Relaxed crystal structures

Ba2TiO4 (P21/c), relaxed in r2SCAN:
{"group": "P2_1/n", "cell": {"a": 6.148, "b": 7.682, "c": 10.558, "beta": 93.67}, "sites": [["Ba", "4e", 0.2675, 0.3406, 0.5744], ["Ba", "4e", 0.2756, 0.9989, 0.3007], ["Ti", "4e", 0.2394, 0.78, 0.5828], ["O", "4e", 0.2865, 0.0091, 0.5656], ["O", "4e", 0.022, 0.7397, 0.6884], ["O", "4e", 0.495, 0.6754, 0.6374], ["O", "4e", 0.1689, 0.6814, 0.428]]}

CsAlTiO4 (Pna21), relaxed in r2SCAN:
{"group": "Pna2_1", "cell": {"a": 9.07, "b": 9.906, "c": 5.712}, "sites": [["Cs", "4a", 0.0028, 0.7054, 0.25], ["Ti", "4a", 0.1941, 0.0803, 0.2715], ["Al", "4a", 0.8047, 0.0834, 0.2714], ["O", "4a", 0.9974, 0.0767, 0.2687], ["O", "4a", 0.2536, 0.2504, 0.3354], ["O", "4a", 0.2656, 0.0232, 0.9911], ["O", "4a", 0.2647, 0.9687, 0.4992]]}

CsGaTiO4 (Pna21), relaxed in r2SCAN:
{"group": "Pna2_1", "cell": {"a": 9.237, "b": 9.905, "c": 5.752}, "sites": [["Cs", "4a", 0.0018, 0.7139, 0.25], ["Ti", "4a", 0.1964, 0.0802, 0.2683], ["Ga", "4a", 0.8057, 0.0834, 0.2679], ["O", "4a", 1.0035, 0.0767, 0.2637], ["O", "4a", 0.2557, 0.2462, 0.3587], ["O", "4a", 0.2663, 0.0368, 0.9821], ["O", "4a", 0.2641, 0.9572, 0.4786]]}

RbAlTiO4 (Pna21), relaxed in r2SCAN:
{"group": "Pna2_1", "cell": {"a": 8.822, "b": 9.627, "c": 5.62}, "sites": [["Rb", "4a", 0.0015, 0.7126, 0.25], ["Ti", "4a", 0.1995, 0.079, 0.277], ["Al", "4a", 0.7998, 0.0823, 0.2769], ["O", "4a", 0.9977, 0.0711, 0.2691], ["O", "4a", 0.2535, 0.2508, 0.3767], ["O", "4a", 0.2731, 0.0389, 0.9823], ["O", "4a", 0.2714, 0.9526, 0.4911]]}

Cs2BeTi3O8 (P21), relaxed in r2SCAN:
{"group": "P2_1", "cell": {"a": 9.201, "b": 5.623, "c": 9.843, "beta": 89.03}, "sites": [["Cs", "2a", 0.0056, 0.287, 0.7499], ["Cs", "2a", 0.5015, 0.25, 0.8343], ["Ti", "2a", 0.1773, 0.2979, 0.0752], ["Be", "2a", 0.811, 0.2971, 0.0714], ["Ti", "2a", 0.6956, 0.2618, 0.3953], ["Ti", "2a", 0.3004, 0.2603, 0.4179], ["O", "2a", 0.987, 0.2955, 0.0692], ["O", "2a", 0.2198, 0.3497, 0.2643], ["O", "2a", 0.2539, 1.022, 0.015], ["O", "2a", 0.2545, 0.5427, 0.9806], ["O", "2a", 0.4958, 0.2728, 0.3908], ["O", "2a", 0.7632, 0.3407, 0.2381], ["O", "2a", 0.7499, 0.9568, 0.441], ["O", "2a", 0.7569, 0.4619, 0.5333]]}

Cs2BeTi3O8 (Pc), relaxed in r2SCAN:
{"group": "Pc", "cell": {"a": 5.658, "b": 9.939, "c": 9.075, "beta": 89.63}, "sites": [["Cs", "2a", 0.25, 0.4337, 0.003], ["Cs", "2a", 0.7373, 0.0366, 0.9794], ["Ti", "2a", 0.2586, 0.8418, 0.166], ["Be", "2a", 0.2733, 0.843, 0.7893], ["Ti", "2a", 0.7744, 0.6892, 0.7825], ["Ti", "2a", 0.7589, 0.6631, 0.1797], ["O", "2a", 0.2647, 0.8379, 0.9724], ["O", "2a", 0.3202, 0.0018, 0.2352], ["O", "2a", 0.9747, 0.7791, 0.2522], ["O", "2a", 0.4729, 0.7155, 0.2473], ["O", "2a", 0.7663, 0.6775, -0.0153], ["O", "2a", 0.8265, 0.5106, 0.723], ["O", "2a", 0.4987, 0.7516, 0.7228], ["O", "2a", 0.0171, 0.7876, 0.7232]]}

Na4TiO4 (Cmcm), relaxed in PBE0:
{"group": "Cmcm", "cell": {"a": 8.769, "b": 8.603, "c": 6.682}, "sites": [["Na", "8e", 0.1637, 0, 0], ["Na", "8g", 0.348, 0.2118, 0.25], ["Ti", "4c", 0, 0.3294, 0.25], ["O", "8f", 0, 0.2069, 0.0258], ["O", "8g", 0.1762, 0.4404, 0.25]]}

Cs2GaAlTi2O8 (P21), relaxed in r2SCAN:
{"group": "P2_1", "cell": {"a": 9.144, "b": 5.737, "c": 9.907, "beta": 90}, "sites": [["Cs", "2a", 0.0026, 0.25, 0.7079], ["Cs", "2a", 0.5019, 0.2407, 0.7898], ["Ti", "2a", 0.1974, 0.2626, 0.0807], ["Ga", "2a", 0.8045, 0.2624, 0.0816], ["Ti", "2a", 0.6935, 0.2689, 0.4205], ["Al", "2a", 0.3063, 0.2687, 0.4145], ["O", "2a", 0.0034, 0.2535, 0.0675], ["O", "2a", 0.2485, 0.3401, 0.2512], ["O", "2a", 0.2727, 0.9809, 0.0334], ["O", "2a", 0.2715, 0.4782, 0.9635], ["O", "2a", 0.498, 0.269, 0.4151], ["O", "2a", 0.7619, 0.3447, 0.2551], ["O", "2a", 0.7599, 0.9844, 0.4744], ["O", "2a", 0.758, 0.4923, 0.5371]]}

Ca5La2Ti8O24 (Pm), relaxed in PBE0:
{"group": "Pm", "cell": {"a": 7.65, "b": 7.652, "c": 7.729, "beta": 89.54}, "sites": [["Ca", "1a", 0.512, 0, 0.518], ["La", "1a", 0.5181, 0, 0.0211], ["La", "1a", 0.0194, 0, 0.5228], ["Ca", "1b", 0.994, 0.5, 0.987], ["Ca", "1b", 0.4894, 0.5, 0.4881], ["Ca", "1b", 0.4896, 0.5, 0.9996], ["Ca", "1b", 0.9869, 0.5, 0.4958], ["Ti", "2c", 0.2504, 0.2541, 0.2526], ["Ti", "2c", 0.7535, 0.2554, 0.755], ["Ti", "2c", 0.2555, 0.2502, 0.7604], ["Ti", "2c", 0.7623, 0.2506, 0.249], ["O", "1a", 0.2884, 0, 0.2431], ["O", "1a", 0.7649, 0, 0.7202], ["O", "1a", 0.7245, 0, 0.3022], ["O", "1a", 0.2386, 0, 0.7928], ["O", "1b", 0.7379, 0.5, 0.8137], ["O", "1b", 0.2361, 0.5, 0.3145], ["O", "1b", 0.2939, 0.5, 0.7373], ["O", "1b", 0.7998, 0.5, 0.2349], ["O", "2c", 0.5066, 0.2283, 0.8073], ["O", "2c", 0.0077, 0.2317, 0.3149], ["O", "2c", 0.289, 0.213, 0.5229], ["O", "2c", 0.779, 0.2175, 0.0196], ["O", "2c", 0.5074, 0.282, 0.2353], ["O", "2c", 0.0061, 0.2813, 0.7302], ["O", "2c", 0.7207, 0.291, 0.5221], ["O", "2c", 0.2305, 0.2964, 0.0211]]}

LiCa6LaTi8O24 (Pm), relaxed in PBE0:
{"group": "Pm", "cell": {"a": 7.602, "b": 7.608, "c": 7.74, "beta": 89.05}, "sites": [["Li", "1a", -0.0424, 0, -0.0735], ["Ca", "1a", 0.5161, 0, 0.507], ["Ca", "1a", 0.518, 0, 0.0127], ["La", "1a", 0.018, 0, 0.4975], ["Ca", "1b", 0.985, 0.5, 0.9637], ["Ca", "1b", 0.4852, 0.5, 0.469], ["Ca", "1b", 0.4746, 0.5, 0.9851], ["Ca", "1b", 0.984, 0.5, 0.4743], ["Ti", "2c", 0.2483, 0.252, 0.2302], ["Ti", "2c", 0.743, 0.2558, 0.7377], ["Ti", "2c", 0.251, 0.2482, 0.7429], ["Ti", "2c", 0.7577, 0.2479, 0.2269], ["O", "1a", 0.2741, 0, 0.22], ["O", "1a", 0.7806, 0, 0.7078], ["O", "1a", 0.7297, 0, 0.2902], ["O", "1a", 0.1917, 0, 0.7812], ["O", "1b", 0.7187, 0.5, 0.8027], ["O", "1b", 0.2412, 0.5, 0.2959], ["O", "1b", 0.2987, 0.5, 0.7217], ["O", "1b", 0.7887, 0.5, 0.2131], ["O", "2c", 0.4998, 0.2087, 0.7928], ["O", "2c", 0.0044, 0.2376, 0.298], ["O", "2c", 0.2883, 0.2092, 0.5076], ["O", "2c", 0.7961, 0.2044, 0.0001], ["O", "2c", 0.5063, 0.2753, 0.2092], ["O", "2c", -0.0004, 0.2923, 0.7118], ["O", "2c", 0.7113, 0.2888, 0.5065], ["O", "2c", 0.2197, 0.2984, 0.0025]]}

LiCa6LaTi8O24 (Pm), relaxed in r2SCAN:
{"group": "Pm", "cell": {"a": 7.624, "b": 7.63, "c": 7.738, "beta": 89.01}, "sites": [["Li", "1a", 0.9602, 0, 0.9312], ["Ca", "1a", 0.5172, 0, 0.5115], ["Ca", "1a", 0.5203, 0, 0.0149], ["La", "1a", 0.0185, 0, 0.4983], ["Ca", "1b", 0.9843, 0.5, 0.9644], ["Ca", "1b", 0.485, 0.5, 0.4685], ["Ca", "1b", 0.4732, 0.5, 0.9847], ["Ca", "1b", 0.9822, 0.5, 0.474], ["Ti", "2c", 0.2486, 0.2519, 0.2312], ["Ti", "2c", 0.7431, 0.2557, 0.7392], ["Ti", "2c", 0.2508, 0.2487, 0.7437], ["Ti", "2c", 0.7571, 0.2482, 0.2284], ["O", "1a", 0.2748, 0, 0.2173], ["O", "1a", 0.7808, 0, 0.7072], ["O", "1a", 0.7269, 0, 0.2903], ["O", "1a", 0.191, 0, 0.7822], ["O", "1b", 0.718, 0.5, 0.804], ["O", "1b", 0.2399, 0.5, 0.2973], ["O", "1b", 0.3011, 0.5, 0.7204], ["O", "1b", 0.7898, 0.5, 0.213], ["O", "2c", 0.5, 0.2073, 0.7938], ["O", "2c", 0.0042, 0.237, 0.2986], ["O", "2c", 0.2902, 0.2084, 0.5063], ["O", "2c", 0.7975, 0.2037, 0.9996], ["O", "2c", 0.5062, 0.2774, 0.2076], ["O", "2c", 1.0001, 0.2939, 0.7108], ["O", "2c", 0.7108, 0.2894, 0.5055], ["O", "2c", 0.2187, 0.3002, 0.0016]]}
